Relaxed structures from a DFT study of atomic N adsorbed on Mo(110) precovered with 12.5 NH per nm²

They can include metastable forms and reference structures, such as a clean host or a free molecule. Learned potentials proposed many of the starting structures, and made any amorphous part.

A slab (H14Mo64N15), relaxed in rev-vdW-DF2 with the first 32 atoms held:
93
Lattice="10.9074 0 0 -3.6358 10.2836 0 0 0 22.5" pbc="T T F"
Mo 0 0 6
Mo 2.727 0 6
Mo 5.454 0 6
Mo 8.181 0 6
Mo -0.909 2.571 6
Mo 1.818 2.571 6
Mo 4.545 2.571 6
Mo 7.272 2.571 6
Mo -1.818 5.142 6
Mo 0.909 5.142 6
Mo 3.636 5.142 6
Mo 6.363 5.142 6
Mo -2.727 7.713 6
Mo 0 7.713 6
Mo 2.727 7.713 6
Mo 5.454 7.713 6
Mo 0.909 1.285 8.226
Mo 3.636 1.285 8.226
Mo 6.363 1.285 8.226
Mo 9.089 1.285 8.226
Mo 0 3.856 8.226
Mo 2.727 3.856 8.226
Mo 5.454 3.856 8.226
Mo 8.181 3.856 8.226
Mo -0.909 6.427 8.226
Mo 1.818 6.427 8.226
Mo 4.545 6.427 8.226
Mo 7.272 6.427 8.226
Mo -1.818 8.998 8.226
Mo 0.909 8.998 8.226
Mo 3.636 8.998 8.226
Mo 6.363 8.998 8.226
Mo 5.435 0.043 10.403
Mo 10.896 0.001 10.433
Mo 8.163 0.054 10.421
Mo 7.242 2.636 10.445
Mo 9.992 2.561 10.445
Mo 9.084 5.131 10.446
Mo 6.34 5.213 10.426
Mo 5.429 7.78 10.426
Mo 1.836 2.549 10.524
Mo 4.495 2.598 10.484
Mo 0.934 5.109 10.535
Mo 3.596 5.181 10.464
Mo 0.027 7.672 10.479
Mo 8.178 7.714 10.473
Mo 2.679 7.756 10.472
Mo -0.908 10.254 10.477
Mo 6.271 1.667 12.643
Mo 5.341 4.226 12.636
Mo 4.427 6.795 12.634
Mo 3.515 9.373 12.619
Mo 0.834 1.1 12.746
Mo 8.984 1.396 12.742
Mo 7.135 6.52 12.746
Mo -1.898 8.82 12.687
Mo 6.249 9.097 12.736
Mo 3.698 0.802 12.85
Mo -0.08 3.695 12.763
Mo 8.077 3.98 12.754
Mo -1.01 6.261 12.75
Mo 0.941 8.443 12.838
Mo 2.817 3.342 12.954
Mo 1.901 5.904 12.954
N 1.746 10.194 13.336
N 4.694 2.541 13.748
N 2.851 7.691 13.722
N 3.782 5.114 13.755
N -0.445 2.066 14.001
N 7.663 2.347 13.977
N -1.364 4.65 14.018
N 6.744 4.907 13.995
N -2.269 7.255 13.98
N 5.829 7.483 13.985
N -3.146 9.767 13.981
N 4.928 10.045 13.964
N 2.296 1.653 14.055
N 1.374 4.264 14.094
N 0.441 6.864 14.054
H 4.732 2.505 14.778
H 3.825 5.123 14.785
H 2.856 7.742 14.751
H -0.465 2.09 15.028
H 7.605 2.381 15.001
H -1.372 4.678 15.045
H 6.71 4.928 15.022
H -2.337 7.301 15.003
H 5.796 7.515 15.011
H -3.167 9.756 15.007
H 4.877 10.049 14.99
H 2.222 1.597 15.077
H 1.221 4.231 15.111
H 0.314 6.872 15.073

A slab (H14Mo64N15), relaxed in rev-vdW-DF2 with the first 32 atoms held:
93
Lattice="10.9074 0 0 -3.6358 10.2836 0 0 0 22.5" pbc="T T F"
Mo 0 0 6
Mo 2.727 0 6
Mo 5.454 0 6
Mo 8.181 0 6
Mo -0.909 2.571 6
Mo 1.818 2.571 6
Mo 4.545 2.571 6
Mo 7.272 2.571 6
Mo -1.818 5.142 6
Mo 0.909 5.142 6
Mo 3.636 5.142 6
Mo 6.363 5.142 6
Mo -2.727 7.713 6
Mo 0 7.713 6
Mo 2.727 7.713 6
Mo 5.454 7.713 6
Mo 0.909 1.285 8.226
Mo 3.636 1.285 8.226
Mo 6.363 1.285 8.226
Mo 9.089 1.285 8.226
Mo 0 3.856 8.226
Mo 2.727 3.856 8.226
Mo 5.454 3.856 8.226
Mo 8.181 3.856 8.226
Mo -0.909 6.427 8.226
Mo 1.818 6.427 8.226
Mo 4.545 6.427 8.226
Mo 7.272 6.427 8.226
Mo -1.818 8.998 8.226
Mo 0.909 8.998 8.226
Mo 3.636 8.998 8.226
Mo 6.363 8.998 8.226
Mo 5.44 0.031 10.425
Mo 10.894 0.005 10.439
Mo 8.158 0.067 10.443
Mo 7.259 2.636 10.435
Mo 9.086 5.139 10.445
Mo 6.365 5.2 10.387
Mo 1.842 2.541 10.522
Mo 4.512 2.555 10.453
Mo 9.995 2.571 10.46
Mo 0.883 5.112 10.489
Mo 3.595 5.178 10.486
Mo 0.017 7.685 10.472
Mo 8.174 7.722 10.47
Mo 2.665 7.773 10.478
Mo 5.408 7.774 10.459
Mo -0.897 10.241 10.477
Mo 5.386 4.201 12.551
Mo 6.265 1.664 12.662
N 3.602 5.125 12.672
Mo 4.435 6.906 12.679
Mo -1.902 8.839 12.689
Mo 3.48 9.428 12.683
Mo 3.748 0.851 12.793
Mo 0.852 1.125 12.769
Mo 8.994 1.426 12.759
Mo -0.06 3.73 12.789
Mo 8.078 3.975 12.756
Mo -1.023 6.289 12.753
Mo 7.11 6.542 12.755
Mo 0.948 8.553 12.825
Mo 6.256 9.164 12.752
Mo 2.761 3.292 12.892
Mo 1.751 6.003 12.864
N 4.686 2.609 13.74
N 2.831 7.712 13.762
N 1.816 10.266 13.812
N -0.424 2.097 14.022
N 7.666 2.36 14.009
N -1.367 4.686 14.025
N 6.707 4.914 13.973
N -2.296 7.273 13.978
N 5.837 7.542 14
N -3.137 9.79 13.997
N 4.931 10.085 14
N 2.325 1.636 14.077
N 1.475 4.367 14.117
N 0.39 6.963 14.06
H 5.53 0.017 14.839
H 4.72 2.574 14.769
H 2.779 7.751 14.79
H -0.457 2.11 15.049
H 7.657 2.384 15.036
H 6.644 4.884 14.998
H -2.349 7.334 15.001
H 5.793 7.616 15.022
H -3.135 9.775 15.023
H 4.927 10.129 15.027
H 2.225 1.677 15.098
H 1.281 4.337 15.126
H -1.407 4.729 15.05
H 0.299 6.859 15.078

A slab (H14Mo64N15), relaxed in rev-vdW-DF2 with the first 32 atoms held:
93
Lattice="10.9074 0 0 -3.6358 10.2836 0 0 0 22.5" pbc="T T F"
Mo 0 0 6
Mo 2.727 0 6
Mo 5.454 0 6
Mo 8.181 0 6
Mo -0.909 2.571 6
Mo 1.818 2.571 6
Mo 4.545 2.571 6
Mo 7.272 2.571 6
Mo -1.818 5.142 6
Mo 0.909 5.142 6
Mo 3.636 5.142 6
Mo 6.363 5.142 6
Mo -2.727 7.713 6
Mo 0 7.713 6
Mo 2.727 7.713 6
Mo 5.454 7.713 6
Mo 0.909 1.285 8.226
Mo 3.636 1.285 8.226
Mo 6.363 1.285 8.226
Mo 9.089 1.285 8.226
Mo 0 3.856 8.226
Mo 2.727 3.856 8.226
Mo 5.454 3.856 8.226
Mo 8.181 3.856 8.226
Mo -0.909 6.427 8.226
Mo 1.818 6.427 8.226
Mo 4.545 6.427 8.226
Mo 7.272 6.427 8.226
Mo -1.818 8.998 8.226
Mo 0.909 8.998 8.226
Mo 3.636 8.998 8.226
Mo 6.363 8.998 8.226
Mo 2.731 0.058 10.388
Mo 4.525 2.583 10.445
Mo 9.963 2.61 10.433
Mo 0.884 5.207 10.444
Mo 8.153 7.709 10.43
Mo -0.009 7.782 10.428
Mo 4.515 10.238 10.407
Mo 5.452 0.014 10.468
Mo 10.866 0.045 10.488
Mo 1.772 2.623 10.479
Mo 7.269 2.553 10.469
Mo 3.63 5.136 10.456
Mo 6.384 5.112 10.541
Mo 9.046 5.158 10.492
Mo 2.722 7.711 10.457
Mo 5.488 7.673 10.534
Mo -1.893 9.334 12.542
N 7.229 10.271 12.641
Mo 8.98 0.887 12.674
Mo 6.267 1.131 12.685
Mo 0.786 1.759 12.728
Mo -0.104 4.235 12.678
Mo -1.004 6.819 12.654
Mo 0.786 9.104 12.748
Mo 3.505 1.418 12.755
Mo 8.285 3.419 12.804
Mo 5.411 3.701 12.771
Mo 2.643 4.021 12.765
Mo 4.464 6.293 12.782
Mo 1.721 6.566 12.767
Mo 3.579 8.89 12.768
Mo 6.402 8.45 12.899
Mo 7.365 5.945 12.976
N 9.985 2.513 13.811
N -1.664 5.157 13.766
N -2.582 7.74 13.764
N 5.027 2.074 13.988
N 2.217 2.389 14.017
N 4.121 4.664 14.026
N 1.31 4.944 14.009
N 3.196 7.269 14.026
N 0.397 7.504 14.016
N 2.284 9.857 13.988
N -0.571 10.061 13.953
N 6.873 4.232 14.094
N 5.91 6.858 14.108
N 5.098 9.592 14.06
H -0.893 2.526 14.841
H -1.655 5.112 14.795
H -2.513 7.766 14.792
H 5.016 2.073 15.015
H 2.221 2.465 15.041
H 1.29 4.986 15.035
H 0.382 7.509 15.043
H 2.221 9.917 15.01
H -0.659 10.059 14.976
H 6.749 4.217 15.114
H 4.108 4.697 15.053
H 5.773 6.875 15.126
H 3.167 7.293 15.052
H 4.91 9.595 15.07

A slab (H14Mo64N15), relaxed in rev-vdW-DF2 with the first 32 atoms held:
93
Lattice="10.9074 0 0 -3.6358 10.2836 0 0 0 22.5" pbc="T T F"
Mo 0 0 6
Mo 2.727 0 6
Mo 5.454 0 6
Mo 8.181 0 6
Mo -0.909 2.571 6
Mo 1.818 2.571 6
Mo 4.545 2.571 6
Mo 7.272 2.571 6
Mo -1.818 5.142 6
Mo 0.909 5.142 6
Mo 3.636 5.142 6
Mo 6.363 5.142 6
Mo -2.727 7.713 6
Mo 0 7.713 6
Mo 2.727 7.713 6
Mo 5.454 7.713 6
Mo 0.909 1.285 8.226
Mo 3.636 1.285 8.226
Mo 6.363 1.285 8.226
Mo 9.089 1.285 8.226
Mo 0 3.856 8.226
Mo 2.727 3.856 8.226
Mo 5.454 3.856 8.226
Mo 8.181 3.856 8.226
Mo -0.909 6.427 8.226
Mo 1.818 6.427 8.226
Mo 4.545 6.427 8.226
Mo 7.272 6.427 8.226
Mo -1.818 8.998 8.226
Mo 0.909 8.998 8.226
Mo 3.636 8.998 8.226
Mo 6.363 8.998 8.226
Mo -0.839 2.569 10.428
Mo 1.891 2.571 10.416
Mo 4.627 2.569 10.427
Mo 7.337 2.575 10.431
Mo 6.373 5.135 10.44
Mo 4.572 10.275 10.418
Mo 0.903 5.133 10.453
Mo 3.641 5.141 10.467
Mo 9.083 5.141 10.451
Mo -0.036 7.73 10.538
Mo 2.69 7.72 10.452
Mo 5.412 7.713 10.467
Mo 8.152 7.723 10.532
Mo -3.6 10.242 10.487
Mo -0.849 10.254 10.475
Mo 1.869 10.256 10.477
Mo 1.297 1.311 12.622
Mo 4.026 1.318 12.64
Mo 9.447 1.305 12.629
Mo 6.775 1.294 12.65
Mo 0.122 3.781 12.746
Mo 2.854 3.758 12.732
Mo 5.59 3.793 12.739
Mo 8.312 3.807 12.743
Mo 1.694 6.314 12.737
Mo 4.4 6.297 12.674
Mo -1.036 6.307 12.77
Mo 7.114 6.34 12.768
Mo 3.158 8.904 12.838
Mo 5.916 8.946 12.76
Mo -2.355 8.897 12.97
Mo 0.384 8.934 12.984
N 2.65 0.134 13.74
N 5.385 0.147 13.739
N 10.837 0.151 13.716
N 4.494 10.269 13.75
N 1.835 7.901 13.871
N 1.459 2.857 13.985
N 4.199 2.871 13.985
N 6.916 2.864 13.98
N 9.634 2.853 13.984
N 0.298 5.406 13.998
N 3.042 5.43 13.957
N 5.699 5.445 13.978
N 8.45 5.425 14.006
N -0.987 7.863 14.113
N 7.11 7.892 14.1
H 10.776 0.152 14.745
H 8.115 0.046 14.779
H 5.43 0.119 14.768
H 2.642 0.175 14.77
H 1.484 2.837 15.012
H 9.666 2.836 15.01
H 4.239 2.853 15.011
H 6.952 2.86 15.007
H 0.366 5.398 15.022
H 3.09 5.41 14.981
H 5.674 5.43 15.004
H 8.489 5.405 15.033
H -0.965 7.691 15.126
H 7.123 7.773 15.122

A slab (H14Mo64N15), relaxed in rev-vdW-DF2 with the first 32 atoms held:
93
Lattice="10.9074 0 0 -3.6358 10.2836 0 0 0 22.5" pbc="T T F"
Mo 0 0 6
Mo 2.727 0 6
Mo 5.454 0 6
Mo 8.181 0 6
Mo -0.909 2.571 6
Mo 1.818 2.571 6
Mo 4.545 2.571 6
Mo 7.272 2.571 6
Mo -1.818 5.142 6
Mo 0.909 5.142 6
Mo 3.636 5.142 6
Mo 6.363 5.142 6
Mo -2.727 7.713 6
Mo 0 7.713 6
Mo 2.727 7.713 6
Mo 5.454 7.713 6
Mo 0.909 1.285 8.226
Mo 3.636 1.285 8.226
Mo 6.363 1.285 8.226
Mo 9.089 1.285 8.226
Mo 0 3.856 8.226
Mo 2.727 3.856 8.226
Mo 5.454 3.856 8.226
Mo 8.181 3.856 8.226
Mo -0.909 6.427 8.226
Mo 1.818 6.427 8.226
Mo 4.545 6.427 8.226
Mo 7.272 6.427 8.226
Mo -1.818 8.998 8.226
Mo 0.909 8.998 8.226
Mo 3.636 8.998 8.226
Mo 6.363 8.998 8.226
Mo 5.435 0.035 10.42
Mo 10.901 0.006 10.441
Mo 8.159 0.064 10.429
Mo 7.248 2.637 10.431
Mo 9.082 5.132 10.449
Mo 6.338 5.212 10.42
Mo 5.429 7.786 10.424
Mo 1.842 2.547 10.534
Mo 4.49 2.601 10.49
Mo 9.996 2.566 10.455
Mo 0.927 5.12 10.514
Mo 3.592 5.178 10.475
Mo -2.727 7.716 10.469
Mo 0.021 7.669 10.46
Mo 2.683 7.757 10.466
Mo -0.896 10.249 10.472
Mo 6.264 1.627 12.632
Mo 5.371 4.23 12.634
Mo 4.442 6.8 12.629
Mo 3.49 9.381 12.641
Mo 8.989 1.378 12.74
Mo 8.077 3.957 12.748
Mo -0.981 6.269 12.743
Mo 7.147 6.521 12.738
Mo -1.89 8.823 12.681
Mo 6.249 9.102 12.74
Mo 3.757 0.774 12.793
Mo 0.873 1.107 12.764
Mo -0.049 3.698 12.767
Mo 0.944 8.522 12.792
Mo 2.854 3.31 13
Mo 1.914 5.931 12.983
N 4.712 2.542 13.723
N 3.808 5.117 13.739
N 2.868 7.683 13.713
N 1.856 10.22 13.778
N 1.419 4.278 13.945
N -0.435 2.057 13.996
N 7.668 2.327 13.978
N -1.35 4.659 14
N 6.768 4.907 13.995
N -2.259 7.249 13.967
N 5.844 7.481 13.98
N -3.141 9.758 13.977
N 4.924 10.033 13.98
N 2.348 1.586 14.093
N 0.434 6.941 14.053
H 2.845 7.738 14.742
H 4.736 2.483 14.752
H 3.809 5.117 14.77
H 1.943 10.244 14.806
H -0.468 2.115 15.02
H 7.641 2.35 15.004
H -1.352 4.679 15.026
H 6.743 4.928 15.022
H -2.312 7.293 14.991
H 5.805 7.512 15.006
H -3.15 9.741 15.004
H 4.908 10.065 15.007
H 2.209 1.583 15.111
H 0.287 6.875 15.067
